Relaxed structures: P63/mmc Na3Sb(10-10) on Pnma SrCaSn(100)

1 cell of Na3Sb(10-10) on 1 of SrCaSn(100), with [1-210] along [010]; the film is strained by +1.9% and −3.0% in the plane and +0.8% along its normal. The learned potential PET-MAD placed the film on the substrate, for up to three pairs of terminations. DFT then relaxed up to 6 Å on each side of the interface, with the rest of the substrate held and the rest of the film rigid, and the same atoms of each slab alone.

The interface (12 Ca, 30 Na, 10 Sb, 12 Sn and 12 Sr atoms), relaxed in r2SCAN+rVV10:
76
Lattice="5.1412 0 0 0 9.6068 0 0 0 61.44" pbc="T T F"
Sr 1.284 7.885 6.776
Ca 1.282 3.959 7.411
Sn 3.857 5.95 8.03
Sn 1.285 1.097 8.622
Ca 3.857 9.056 9.267
Sr 3.857 3.086 10.236
Sr 1.288 6.578 10.666
Ca 1.284 0.694 11.776
Sn 3.856 8.554 12.477
Sn 1.285 3.751 12.71
Ca 3.856 5.484 13.443
Sr 3.856 1.752 14.516
Sr 1.285 7.855 14.88
Ca 1.285 4.123 15.953
Sn 3.856 5.856 16.686
Sn 1.285 1.053 16.919
Ca 3.856 8.927 17.652
Sr 3.856 3.052 18.725
Sr 1.285 6.555 19.088
Ca 1.285 0.68 20.161
Sn 3.856 8.554 20.894
Sn 1.285 3.751 21.128
Ca 3.856 5.484 21.86
Sr 3.856 1.752 22.933
Sr 1.285 7.855 23.297
Ca 1.285 4.123 24.37
Sn 3.856 5.856 25.103
Sn 1.285 1.053 25.336
Ca 3.856 8.904 26.043
Sr 3.855 3.133 27.231
Sr 1.286 6.42 27.621
Ca 1.284 0.663 28.45
Sn 3.856 8.486 29.225
Sn 1.283 3.642 29.804
Na 1.286 8.012 30.881
Ca 3.857 5.686 31.045
Sr 3.852 1.743 31.087
Na 1.28 3.454 33.08
Sb 1.274 6.469 33.399
Na 1.273 0.05 33.688
Na 3.844 7.996 34.497
Sb 3.845 1.718 34.558
Na 3.846 4.919 34.836
Na 1.274 1.941 36.272
Na 1.274 6.619 36.371
Na 3.843 0.068 37.874
Na 3.846 3.26 37.876
Sb 3.844 6.468 37.897
Sb 1.274 1.664 39.392
Na 1.272 4.87 39.414
Na 1.276 8.065 39.414
Na 3.844 1.664 40.958
Na 3.845 6.467 40.956
Na 1.272 0.068 42.499
Na 1.276 3.26 42.501
Sb 1.274 6.468 42.522
Sb 3.844 1.664 44.017
Na 3.843 4.87 44.038
Na 3.846 8.065 44.038
Na 1.274 1.664 45.582
Na 1.274 6.467 45.581
Na 3.843 0.068 47.123
Na 3.846 3.26 47.125
Sb 3.844 6.468 47.146
Sb 1.274 1.664 48.641
Na 1.272 4.87 48.663
Na 1.276 8.065 48.663
Na 3.845 1.654 50.165
Na 3.846 6.462 50.241
Na 1.27 0.066 51.696
Na 1.268 3.255 51.697
Sb 1.273 6.469 51.935
Sb 3.845 1.665 53.194
Na 3.841 4.809 53.178
Na 3.849 8.126 53.182
Na 1.274 1.673 54.743

The strained slab of P63/mmc Na3Sb(10-10) alone (30 Na and 10 Sb atoms), relaxed in r2SCAN+rVV10:
40
Lattice="5.1412 0 0 0 9.6068 0 0 0 36" pbc="T T F"
Na 3.844 6.457 6.527
Na 1.278 3.326 8.097
Sb 1.275 6.464 8.076
Na 1.277 9.601 8.09
Sb 3.846 1.657 9.342
Na 3.84 4.862 9.579
Na 3.848 8.046 9.568
Na 1.274 1.637 11.019
Na 1.271 6.44 11.108
Na 3.84 0.044 12.604
Na 3.844 3.235 12.606
Sb 3.842 6.444 12.627
Sb 1.271 1.639 14.122
Na 1.27 4.845 14.143
Na 1.273 8.04 14.143
Na 3.842 1.64 15.687
Na 3.842 6.442 15.685
Na 1.269 0.044 17.228
Na 1.273 3.235 17.23
Sb 1.271 6.444 17.251
Sb 3.842 1.639 18.746
Na 3.84 4.845 18.768
Na 3.844 8.04 18.768
Na 1.271 1.64 20.312
Na 1.272 6.442 20.31
Na 3.84 0.044 21.853
Na 3.844 3.235 21.855
Sb 3.842 6.444 21.875
Sb 1.271 1.639 23.37
Na 1.27 4.845 23.392
Na 1.273 8.04 23.392
Na 3.842 1.629 24.895
Na 3.843 6.437 24.97
Na 1.267 0.042 26.425
Na 1.265 3.23 26.427
Sb 1.271 6.445 26.665
Sb 3.843 1.64 27.924
Na 3.838 4.784 27.907
Na 3.846 8.101 27.911
Na 1.272 1.649 29.473
